Relaxed structures: P-1 In4Sn3O12(001) on R-3m NaYS2(0001)

3 cells of In4Sn3O12(001) on 8 of NaYS2(0001), with [110] along [11-20]; the film is strained by −1.5% and −3.8% in the plane and +3.4% along its normal. The learned potential PET-MAD placed the film on the substrate, for up to three pairs of terminations. DFT then relaxed up to 6 Å on each side of the interface, with the rest of the substrate held and the rest of the film rigid, and the same atoms of each slab alone.

The strained slab of P-1 In4Sn3O12(001) alone (48 In, 144 O and 36 Sn atoms), relaxed in r2SCAN+rVV10:
228
Lattice="3.9587 -6.8567 0 13.8555 3.4283 0 0 0 38.4" pbc="T T F"
O 3.879 -6.49 7.133
O 9.307 -4.686 7.138
O 3.369 -3.543 7.139
O 11.796 -1.919 7.133
O 5.858 -0.776 7.133
O 11.286 1.028 7.138
Sn 10.443 -3.159 7.649
Sn 4.505 -2.016 7.649
Sn 12.423 2.555 7.649
O 14.517 -3.335 7.92
O 8.579 -2.192 7.92
O 2.641 -1.049 7.92
In 7.577 -4.022 8.132
In 15.494 0.549 8.132
In 9.556 1.692 8.132
O 11.561 -4.798 8.524
O 5.623 -3.655 8.524
O 13.54 0.916 8.524
In 4.006 -5.128 8.721
In 11.923 -0.556 8.721
In 5.985 0.586 8.721
O 7.946 -5.71 9.233
O 15.864 -1.139 9.233
O 9.926 0.004 9.233
O 16.433 -3.751 9.639
O 10.495 -2.608 9.639
O 4.557 -1.465 9.639
Sn 14.753 -2.665 9.865
Sn 8.815 -1.522 9.865
Sn 2.877 -0.379 9.865
O 5.07 -6.358 10.138
O 12.987 -1.787 10.138
O 7.049 -0.644 10.138
O 13.744 -4.415 10.452
O 7.806 -3.272 10.452
O 1.868 -2.129 10.452
In 11.697 -3.874 10.729
In 5.759 -2.732 10.729
In 13.676 1.839 10.729
O 10.025 -5.179 10.942
O 4.088 -4.036 10.942
O 12.005 0.535 10.941
O 15.185 -1.957 11.773
O 9.247 -0.814 11.773
O 3.308 0.328 11.773
Sn 8.303 -4.718 11.868
Sn 2.365 -3.575 11.868
Sn 10.283 0.996 11.868
In 5 -5.647 12.244
In 12.917 -1.076 12.244
In 6.979 0.067 12.244
O 6.379 -4.134 12.533
O 11.643 -2.74 12.505
O 5.705 -1.597 12.505
O 14.297 0.437 12.533
O 8.359 1.58 12.533
O 13.622 2.974 12.505
O 3.334 -4.687 13.423
O 8.589 -3.284 13.38
O 2.651 -2.141 13.38
O 11.251 -0.116 13.423
O 5.313 1.027 13.423
O 10.568 2.43 13.38
In 15.911 -2.941 13.622
In 9.973 -1.798 13.622
In 4.035 -0.655 13.622
Sn 12.628 -3.878 14.059
Sn 6.69 -2.736 14.059
Sn 14.607 1.835 14.059
O 13.569 -2.022 14.184
O 7.631 -0.879 14.184
O 1.693 0.264 14.184
O 10.857 -3.484 14.938
O 4.918 -2.341 14.938
O 12.836 2.23 14.938
In 9.176 -4.819 15.27
In 3.238 -3.677 15.27
In 11.156 0.895 15.27
O 7.106 -4.242 15.405
O 15.024 0.329 15.405
O 9.086 1.472 15.405
O 15.843 -2.215 15.718
O 9.905 -1.072 15.718
O 3.967 0.07 15.718
Sn 6.139 -5.91 16.103
Sn 14.056 -1.339 16.103
Sn 8.118 -0.196 16.103
O 4.433 -4.918 16.562
O 12.35 -0.347 16.562
O 6.412 0.796 16.562
O 13.018 -2.963 16.671
O 7.08 -1.821 16.671
O 1.142 -0.678 16.671
In 16.914 -3.613 16.911
In 10.976 -2.47 16.911
In 5.038 -1.327 16.911
O 9.313 -3.832 17.231
O 3.375 -2.689 17.231
O 11.293 1.882 17.231
O 6.565 -5.292 18.076
In 13.434 -4.47 18.065
In 7.496 -3.328 18.065
In 1.558 -2.185 18.065
O 14.483 -0.721 18.076
O 8.545 0.422 18.076
Sn 4.219 -4.221 18.538
Sn 12.137 0.35 18.538
Sn 6.199 1.493 18.538
O 11.475 -3.891 18.721
O 5.537 -2.749 18.721
O 16.772 -2.392 18.66
O 10.834 -1.249 18.66
O 4.896 -0.106 18.66
O 13.454 1.823 18.721
O 8.559 -4.577 19.734
O 2.621 -3.434 19.734
O 13.855 -3.077 19.673
O 7.917 -1.934 19.673
O 1.979 -0.791 19.673
O 10.539 1.137 19.734
Sn 15.17 -1.602 19.858
Sn 9.232 -0.46 19.858
Sn 3.294 0.683 19.858
O 4.917 -5.106 20.316
In 11.896 -2.497 20.328
In 5.958 -1.354 20.328
O 12.834 -0.535 20.316
O 6.896 0.608 20.316
In 13.875 3.217 20.328
O 16.017 -3.136 21.163
O 10.079 -1.993 21.163
O 4.141 -0.85 21.163
In 8.416 -3.357 21.484
In 2.478 -2.215 21.484
In 10.395 2.357 21.484
O 12.313 -4.003 21.724
O 6.375 -2.86 21.724
O 14.293 1.711 21.724
O 7.045 -5.473 21.834
O 14.963 -0.902 21.834
O 9.024 0.241 21.834
Sn 5.338 -4.484 22.291
Sn 13.255 0.087 22.291
Sn 7.317 1.23 22.291
O 9.49 -4.751 22.678
O 3.552 -3.608 22.678
O 11.469 0.963 22.678
O 4.37 -6.152 22.988
O 12.288 -1.581 22.988
O 6.35 -0.438 22.988
In 16.155 -2.15 23.123
In 10.217 -1.008 23.123
In 4.279 0.135 23.123
O 14.472 -3.482 23.455
O 8.533 -2.339 23.455
O 2.595 -1.196 23.455
O 5.824 -3.802 24.211
O 13.741 0.769 24.211
O 7.803 1.912 24.211
Sn 12.701 -3.087 24.335
Sn 6.763 -1.945 24.335
Sn 0.825 -0.802 24.335
In 9.418 -4.026 24.771
In 3.48 -2.884 24.771
In 11.397 1.688 24.771
O 8.142 -5.708 24.97
O 16.739 -3.681 25.012
O 10.801 -2.538 25.012
O 4.863 -1.396 25.012
O 16.059 -1.137 24.97
O 10.121 0.006 24.97
O 5.084 -6.26 25.866
O 13.685 -4.235 25.909
O 7.747 -3.092 25.909
O 1.809 -1.949 25.909
O 13.002 -1.689 25.866
O 7.064 -0.546 25.866
In 6.469 -4.75 26.154
In 14.386 -0.179 26.154
In 8.448 0.964 26.154
Sn 17.02 -2.25 26.528
Sn 11.082 -1.108 26.528
Sn 5.144 0.035 26.528
O 10.144 -5.007 26.626
O 4.206 -3.865 26.626
O 12.124 0.707 26.626
O 15.295 -1.787 27.452
O 9.357 -0.644 27.452
O 3.419 0.499 27.452
In 13.63 -3.092 27.673
In 7.692 -1.949 27.673
In 1.754 -0.806 27.673
O 11.588 -2.547 27.953
O 5.65 -1.405 27.953
O 13.567 3.167 27.953
O 6.396 -4.039 28.268
O 14.313 0.532 28.268
O 8.375 1.675 28.268
Sn 10.568 -4.296 28.532
Sn 4.63 -3.154 28.532
Sn 12.548 1.417 28.532
O 8.887 -3.213 28.773
O 2.949 -2.07 28.773
O 10.866 2.501 28.773
O 3.513 -4.675 29.176
O 11.431 -0.103 29.176
O 5.493 1.039 29.176
In 7.459 -5.255 29.697
In 15.376 -0.684 29.697
In 9.438 0.459 29.697
O 13.769 -2.16 29.893
O 7.831 -1.017 29.893
O 1.893 0.125 29.893
In 3.893 -6.365 30.27
In 11.81 -1.794 30.27
In 5.872 -0.651 30.27
O 10.811 -3.626 30.485
O 4.872 -2.484 30.485
O 12.79 2.087 30.485
Sn 14.88 -3.804 30.767
Sn 8.942 -2.661 30.767
Sn 3.004 -1.518 30.767
O 7.576 -3.896 31.28
O 1.638 -2.754 31.28
O 16.026 -2.276 31.271
O 10.088 -1.133 31.271
O 4.15 0.009 31.271
O 9.556 1.817 31.28

The interface (48 In, 24 Na, 144 O, 48 S, 36 Sn and 24 Y atoms), relaxed in r2SCAN+rVV10:
324
Lattice="3.9587 -6.8567 0 13.8555 3.4283 0 0 0 57.6" pbc="T T F"
Na 5.908 -3.445 6.558
Na 13.826 -3.445 6.558
Na 3.929 -0.017 6.558
Na 11.846 -0.017 6.558
S 7.902 -4.58 7.907
S 5.922 -1.152 7.907
S 13.84 -1.152 7.907
S 11.861 2.277 7.907
S 3.967 -4.564 7.968
S 11.884 -4.564 7.968
S 1.988 -1.136 7.968
S 9.905 -1.136 7.968
Y 7.935 -2.277 9.42
Y 15.853 -2.277 9.42
Y 5.956 1.151 9.42
Y 13.873 1.151 9.42
Y 5.915 -5.727 9.486
Y 3.936 -2.298 9.486
Y 11.853 -2.298 9.486
Y 9.874 1.13 9.486
S 5.959 -3.414 10.961
S 9.874 -3.441 10.963
S 13.876 -3.414 10.961
S 3.979 0.014 10.961
S 7.894 -0.012 10.963
S 11.897 0.014 10.961
S 15.812 -0.012 10.963
S 13.832 3.416 10.963
Na 3.959 -4.571 12.739
Na 7.917 -4.571 12.739
Na 11.876 -4.571 12.739
Na 1.979 -1.143 12.739
Na 5.938 -1.143 12.739
Na 9.897 -1.143 12.739
Na 13.855 -1.143 12.739
Na 11.876 2.286 12.739
S 5.938 -5.714 14.501
S 3.959 -2.286 14.501
S 7.917 -2.286 14.501
S 11.876 -2.286 14.501
S 15.835 -2.286 14.501
S 5.938 1.143 14.501
S 9.897 1.143 14.501
S 13.855 1.143 14.501
Y 1.979 -3.428 16.016
Y 5.938 -3.428 16.016
Y 9.897 -3.428 16.016
Y 13.855 -3.428 16.016
Y 0 0 16.016
Y 3.959 0 16.016
Y 7.917 0 16.016
Y 11.876 0 16.016
S 3.959 -4.571 17.532
S 7.917 -4.571 17.532
S 11.876 -4.571 17.532
S 1.979 -1.143 17.532
S 5.938 -1.143 17.532
S 9.897 -1.143 17.532
S 13.855 -1.143 17.532
S 11.876 2.286 17.532
Na 5.938 -5.714 19.294
Na 3.959 -2.286 19.294
Na 7.917 -2.286 19.294
Na 11.876 -2.286 19.294
Na 15.835 -2.286 19.294
Na 5.938 1.143 19.294
Na 9.897 1.143 19.294
Na 13.855 1.143 19.294
S 9.871 -3.474 21.005
S 13.828 -3.386 21.024
S 11.928 -0.002 20.959
S 4.028 -6.836 21.085
S 2.017 -3.406 21.148
S 7.833 0.017 21.055
S 5.911 -3.393 21.189
S 3.978 -0.044 21.222
Y 9.95 -1.112 22.393
Y 11.894 -4.512 22.547
Y 11.89 2.295 22.516
Y 7.928 -4.557 22.553
Y 3.894 -4.628 22.694
Y 1.894 -1.2 22.723
Y 5.998 -1.122 22.699
Y 13.848 -1.127 22.66
S 9.889 1.124 23.841
S 8.072 -2.21 24.011
S 5.914 -5.747 24.103
S 15.79 -2.352 24.077
S 11.807 -2.243 24.085
S 13.731 1.138 24.104
S 5.997 1.256 24.332
S 4.037 -2.314 24.367
Na 6.655 -3.709 25.48
Na 13.8 -3.668 25.576
Na 3.817 0.206 25.734
Na 9.634 -0.72 25.789
In 10.056 -4.458 26.824
O 8.066 -4.699 26.887
O 10.172 1.188 26.855
In 3.907 -2.967 26.96
O 12.003 -3.828 27.053
O 16.003 -0.403 27.06
In 12.119 1.463 27.13
O 14.126 1.862 27.131
O 5.965 -2.711 27.193
O 16.131 -3.187 27.688
O 10.168 -1.792 27.687
O 4.23 -0.714 27.708
Sn 4.258 -6.678 28.046
O 7.062 0.753 28.049
Sn 12.104 -2.128 28.056
Sn 6.207 -1.002 28.094
O 5.041 -4.909 28.22
O 12.903 -0.338 28.232
In 7.098 -4.165 28.614
In 15.018 0.422 28.608
In 9.118 1.558 28.589
O 13.486 -3.179 29.079
O 7.545 -2.08 29.134
O 9.533 -3.971 29.177
O 1.606 -0.857 29.217
O 3.549 -2.764 29.288
O 11.403 1.741 29.329
Sn 15.398 -3.129 29.612
Sn 9.461 -2.015 29.608
Sn 3.525 -0.821 29.662
O 9.485 -0.043 30.035
O 7.594 -5.708 30.067
O 17.387 -3.011 30.085
O 11.458 -1.904 30.093
O 15.461 -1.168 30.066
O 5.556 -0.705 30.08
In 4.111 -4.395 30.383
In 12.047 0.146 30.431
In 6.092 1.349 30.422
O 6.122 -3.747 30.685
O 14.042 0.823 30.677
O 8.109 1.966 30.653
In 12.539 -3.075 31.545
In 6.601 -1.926 31.543
In 0.662 -0.772 31.515
O 14.71 -3.161 31.607
O 8.785 -2.024 31.603
O 2.861 -0.827 31.64
Sn 6.994 -5.231 32.02
Sn 14.925 -0.659 32.01
Sn 8.983 0.476 31.998
O 5.048 -5.629 32.175
O 9.041 -4.863 32.164
O 3.108 -3.716 32.15
O 12.973 -1.063 32.176
O 7.035 0.087 32.175
O 11.013 0.832 32.16
O 11.092 -2.708 33.145
O 5.154 -1.565 33.145
O 13.072 3.006 33.145
O 13.06 -4.586 33.206
O 7.121 -3.443 33.206
O 15.039 1.128 33.206
Sn 9.158 -3.11 33.33
Sn 3.22 -1.967 33.33
Sn 11.137 2.604 33.33
In 3.652 -5.293 33.801
O 15.34 -1.696 33.788
In 11.57 -0.722 33.801
O 9.401 -0.553 33.788
In 5.632 0.421 33.801
O 3.463 0.589 33.788
O 10.062 -4.61 34.636
O 4.124 -3.467 34.636
O 12.042 1.104 34.636
In 12.075 -3.852 34.957
In 6.137 -2.709 34.957
In 14.055 1.862 34.957
O 4.747 -6.407 35.196
O 12.665 -1.836 35.196
O 6.727 -0.693 35.196
O 14.593 -3.723 35.307
O 8.655 -2.58 35.307
O 2.717 -1.437 35.307
Sn 14.59 -1.749 35.764
Sn 8.652 -0.607 35.764
Sn 2.714 0.536 35.764
O 6.807 -4.336 36.151
O 14.724 0.235 36.151
O 8.787 1.378 36.151
O 16.518 -1.746 36.461
O 10.58 -0.603 36.461
O 4.642 0.54 36.461
In 9.14 -4.236 36.596
In 3.202 -3.094 36.596
In 11.119 1.478 36.596
O 11.134 -3.445 36.928
O 5.196 -2.302 36.928
O 13.114 2.269 36.928
O 13.756 -1.829 37.684
O 7.818 -0.686 37.684
O 1.88 0.456 37.684
Sn 3.761 -6.285 37.808
Sn 11.678 -1.714 37.808
Sn 5.74 -0.571 37.808
In 6.216 -3.911 38.243
In 14.133 0.66 38.243
In 8.195 1.803 38.243
O 8.31 -3.647 38.443
O 2.372 -2.504 38.443
O 10.289 2.067 38.443
O 4.236 -4.365 38.485
O 12.153 0.206 38.485
O 6.215 1.349 38.485
O 16.255 -2.418 39.338
O 10.317 -1.275 39.338
O 4.379 -0.132 39.338
O 12.18 -3.14 39.381
O 6.242 -1.997 39.381
O 14.159 2.574 39.381
In 14.276 -2.874 39.581
In 8.338 -1.731 39.581
In 2.4 -0.588 39.581
Sn 8.812 -5.071 40.018
Sn 2.874 -3.928 40.018
Sn 10.791 0.643 40.018
O 6.734 -4.957 40.142
O 14.651 -0.386 40.142
O 8.713 0.757 40.142
O 9.356 -3.339 40.897
O 3.418 -2.196 40.897
O 11.336 2.375 40.897
In 11.353 -2.552 41.228
In 5.415 -1.409 41.228
In 13.332 3.162 41.228
O 3.97 -5.041 41.363
O 11.888 -0.47 41.363
O 5.95 0.672 41.363
O 13.681 -2.452 41.677
O 7.743 -1.309 41.677
O 1.805 -0.166 41.677
Sn 5.899 -5.038 42.061
Sn 13.816 -0.467 42.061
Sn 7.878 0.676 42.061
O 11.83 -4.207 42.52
O 5.892 -3.064 42.52
O 13.81 1.507 42.52
O 7.825 -4.951 42.63
O 15.742 -0.38 42.63
O 9.804 0.763 42.63
In 14.356 -4.078 42.869
In 8.418 -2.935 42.869
In 2.48 -1.793 42.869
O 16.367 -3.319 43.189
O 10.429 -2.176 43.189
O 4.491 -1.034 43.189
O 5.15 -5.098 44.035
In 2.983 -4.922 44.023
O 13.067 -0.527 44.035
In 10.901 -0.351 44.023
O 7.129 0.616 44.035
In 4.963 0.792 44.023
Sn 11.334 -3.674 44.496
Sn 5.396 -2.531 44.496
Sn 13.313 2.04 44.496
O 13.37 -3.345 44.619
O 7.432 -2.202 44.619
O 1.494 -1.06 44.619
O 9.4 -4.078 44.679
O 3.462 -2.936 44.679
O 11.379 1.636 44.679
O 7.505 -5.732 45.631
O 15.422 -1.161 45.631
O 9.484 -0.018 45.631
O 17.389 -3.039 45.692
O 11.451 -1.896 45.692
O 5.513 -0.753 45.692
Sn 5.559 -6.121 45.839
Sn 13.476 -1.55 45.839
Sn 7.538 -0.407 45.839
O 11.709 -4.796 46.221
O 5.77 -3.653 46.221
O 13.688 0.918 46.221
In 7.955 -3.712 46.273
In 2.017 -2.569 46.273
In 9.935 2.002 46.273
O 14.339 -3.036 47.155
O 8.401 -1.893 47.155
O 2.463 -0.75 47.155
In 16.325 -2.351 47.392
In 10.387 -1.208 47.392
In 4.449 -0.065 47.392
O 8.986 -4.895 47.745
O 3.048 -3.752 47.745
O 10.966 0.819 47.745
O 5.038 -5.62 47.828
O 12.955 -1.049 47.828
O 7.017 0.094 47.828
Sn 11.012 -4.794 48.194
Sn 5.074 -3.651 48.194
Sn 12.992 0.92 48.194
O 10.99 -2.816 48.502
O 5.052 -1.673 48.502
O 12.969 2.898 48.502
O 6.981 -3.531 48.765
O 14.898 1.04 48.765
O 8.96 2.183 48.765
In 13.372 -2.591 49.349
In 7.434 -1.448 49.349
In 1.496 -0.305 49.349
O 15.44 -1.865 49.627
O 9.502 -0.722 49.627
O 3.564 0.421 49.627
Sn 8.295 -4.636 49.8
Sn 2.357 -3.493 49.8
Sn 10.275 1.078 49.8
O 10.274 -4.83 50.123
O 4.336 -3.688 50.123
O 12.254 0.884 50.123
In 16.397 -3.731 50.63
In 10.459 -2.588 50.63
In 4.521 -1.445 50.63
O 14.395 -4.083 50.839
O 8.457 -2.94 50.839
O 2.519 -1.797 50.839
O 4.379 -6.597 50.996
O 12.297 -2.026 50.996
O 6.359 -0.883 50.996

The strained slab of P-1 In4Sn3O12(001) alone (48 In, 144 O and 36 Sn atoms), relaxed in r2SCAN+rVV10:
228
Lattice="3.9587 -6.8567 0 13.8555 3.4283 0 0 0 38.4" pbc="T T F"
O 8.172 -4.734 7.13
O 2.234 -3.591 7.13
O 10.151 0.98 7.129
O 12.011 -3.822 7.289
O 6.073 -2.679 7.289
O 13.99 1.892 7.289
In 10.007 -4.173 7.484
In 4.069 -3.03 7.484
In 11.986 1.541 7.484
O 16.134 -3.075 7.997
O 10.195 -1.932 7.997
O 4.257 -0.789 7.997
Sn 4.252 -6.703 8.326
Sn 12.169 -2.132 8.325
Sn 6.231 -0.989 8.325
O 5.03 -4.909 8.479
O 12.948 -0.338 8.479
O 7.01 0.805 8.479
In 7.096 -4.173 8.765
In 15.013 0.398 8.765
In 9.075 1.54 8.765
O 13.49 -3.227 9.367
O 7.552 -2.084 9.367
O 1.614 -0.942 9.367
O 9.494 -3.945 9.62
O 3.556 -2.802 9.62
O 11.474 1.769 9.62
Sn 15.399 -3.111 9.915
Sn 9.461 -1.968 9.915
Sn 3.523 -0.825 9.915
O 7.532 -5.716 10.3
O 15.449 -1.145 10.3
O 9.511 -0.002 10.3
O 17.42 -3.017 10.369
O 11.482 -1.874 10.369
O 5.544 -0.731 10.369
In 4.139 -4.415 10.723
In 12.056 0.156 10.723
In 6.118 1.299 10.723
O 6.133 -3.741 10.957
O 14.05 0.831 10.958
O 8.112 1.973 10.957
In 12.524 -3.065 11.826
In 6.585 -1.922 11.826
In 0.647 -0.779 11.826
O 14.713 -3.116 11.895
O 8.775 -1.973 11.895
O 2.836 -0.831 11.895
Sn 6.997 -5.219 12.273
Sn 14.915 -0.647 12.273
Sn 8.977 0.495 12.273
O 9.028 -4.855 12.44
O 3.09 -3.712 12.44
O 11.008 0.859 12.44
O 5.048 -5.62 12.467
O 12.966 -1.049 12.467
O 7.028 0.093 12.467
O 11.079 -2.688 13.429
O 5.141 -1.546 13.429
O 13.058 3.026 13.429
O 13.046 -4.566 13.49
O 7.108 -3.423 13.49
O 15.025 1.148 13.49
Sn 9.144 -3.09 13.614
Sn 3.206 -1.947 13.614
Sn 11.124 2.624 13.614
In 3.639 -5.273 14.084
O 15.326 -1.677 14.072
In 11.556 -0.702 14.084
O 9.388 -0.534 14.072
In 5.618 0.441 14.084
O 3.45 0.609 14.072
O 10.049 -4.59 14.919
O 4.111 -3.447 14.919
O 12.028 1.124 14.919
In 12.062 -3.832 15.24
In 6.124 -2.69 15.24
In 14.041 1.882 15.24
O 4.734 -6.388 15.48
O 12.651 -1.816 15.48
O 6.713 -0.674 15.48
O 14.58 -3.703 15.591
O 8.642 -2.56 15.591
O 2.704 -1.418 15.591
Sn 14.577 -1.73 16.048
Sn 8.639 -0.587 16.048
Sn 2.701 0.556 16.048
O 6.794 -4.317 16.434
O 14.711 0.255 16.434
O 8.773 1.397 16.434
O 16.505 -1.726 16.745
O 10.567 -0.583 16.745
O 4.629 0.559 16.745
In 9.126 -4.217 16.879
In 3.188 -3.074 16.879
In 11.106 1.497 16.879
O 11.121 -3.425 17.212
O 5.183 -2.282 17.212
O 13.1 2.289 17.212
O 5.825 -6.381 17.968
O 13.743 -1.81 17.968
O 7.805 -0.667 17.968
Sn 3.748 -6.266 18.091
Sn 11.665 -1.695 18.091
Sn 5.727 -0.552 18.091
In 6.202 -3.892 18.527
In 14.12 0.68 18.527
In 8.182 1.822 18.527
O 8.296 -3.627 18.726
O 2.358 -2.484 18.726
O 10.276 2.087 18.726
O 4.222 -4.346 18.768
O 12.139 0.225 18.768
O 6.201 1.368 18.768
O 16.241 -2.398 19.622
O 10.303 -1.256 19.622
O 4.365 -0.113 19.622
O 12.166 -3.12 19.665
O 6.228 -1.977 19.665
O 14.146 2.594 19.665
In 14.262 -2.854 19.864
In 8.324 -1.712 19.864
In 2.386 -0.569 19.864
Sn 8.799 -5.051 20.301
Sn 2.86 -3.908 20.301
Sn 10.778 0.663 20.301
O 6.721 -4.937 20.426
O 14.638 -0.366 20.426
O 8.7 0.777 20.426
O 9.343 -3.32 21.18
O 3.405 -2.177 21.18
O 11.322 2.394 21.18
In 11.339 -2.532 21.512
In 5.401 -1.389 21.512
In 13.319 3.182 21.512
O 3.957 -5.022 21.647
O 11.874 -0.451 21.647
O 5.936 0.692 21.647
O 13.668 -2.432 21.96
O 7.73 -1.29 21.96
O 1.792 -0.147 21.96
Sn 5.885 -5.018 22.345
Sn 13.803 -0.447 22.345
Sn 7.864 0.696 22.345
O 11.817 -4.187 22.804
O 5.879 -3.044 22.804
O 13.796 1.527 22.804
O 7.811 -4.931 22.913
O 15.729 -0.36 22.913
O 9.791 0.783 22.913
In 14.343 -4.059 23.153
In 8.405 -2.916 23.153
In 2.467 -1.773 23.153
O 16.353 -3.3 23.473
O 10.415 -2.157 23.473
O 4.477 -1.014 23.473
O 5.136 -5.078 24.319
In 2.97 -4.902 24.307
O 13.054 -0.507 24.319
In 10.887 -0.331 24.307
O 7.116 0.635 24.319
In 4.949 0.811 24.307
Sn 11.32 -3.654 24.78
Sn 5.382 -2.511 24.78
Sn 13.3 2.06 24.78
O 13.356 -3.326 24.902
O 7.418 -2.183 24.902
O 1.48 -1.04 24.902
O 9.386 -4.059 24.963
O 3.448 -2.916 24.963
O 11.366 1.655 24.963
O 7.491 -5.713 25.915
O 15.408 -1.142 25.915
O 9.47 0.001 25.915
O 17.376 -3.019 25.976
O 11.438 -1.877 25.976
O 5.5 -0.734 25.976
Sn 5.545 -6.102 26.122
Sn 13.462 -1.53 26.122
Sn 7.524 -0.388 26.122
O 11.695 -4.776 26.504
O 5.757 -3.634 26.504
O 13.674 0.938 26.504
In 7.942 -3.692 26.557
In 2.004 -2.549 26.557
In 9.921 2.022 26.557
O 14.325 -3.016 27.439
O 8.387 -1.874 27.439
O 2.449 -0.731 27.439
In 16.312 -2.331 27.676
In 10.374 -1.188 27.676
In 4.436 -0.045 27.676
O 8.973 -4.876 28.029
O 3.035 -3.733 28.029
O 10.952 0.838 28.029
O 5.024 -5.6 28.112
O 12.942 -1.029 28.112
O 7.003 0.114 28.112
Sn 10.999 -4.774 28.478
Sn 5.061 -3.632 28.478
Sn 12.978 0.939 28.478
O 10.977 -2.796 28.785
O 5.038 -1.653 28.785
O 12.956 2.918 28.785
O 6.967 -3.511 29.049
O 14.884 1.06 29.049
O 8.946 2.203 29.049
In 13.359 -2.571 29.633
In 7.421 -1.429 29.633
In 1.483 -0.286 29.633
O 15.426 -1.845 29.911
O 9.488 -0.702 29.911
O 3.55 0.44 29.911
Sn 8.282 -4.617 30.083
Sn 2.344 -3.474 30.083
Sn 10.261 1.097 30.083
O 10.261 -4.811 30.407
O 4.323 -3.668 30.407
O 12.24 0.903 30.407
In 16.384 -3.711 30.913
In 10.446 -2.568 30.913
In 4.508 -1.426 30.913
O 14.382 -4.063 31.123
O 8.444 -2.921 31.123
O 2.506 -1.778 31.123
O 4.366 -6.578 31.279
O 12.283 -2.007 31.279
O 6.345 -0.864 31.279
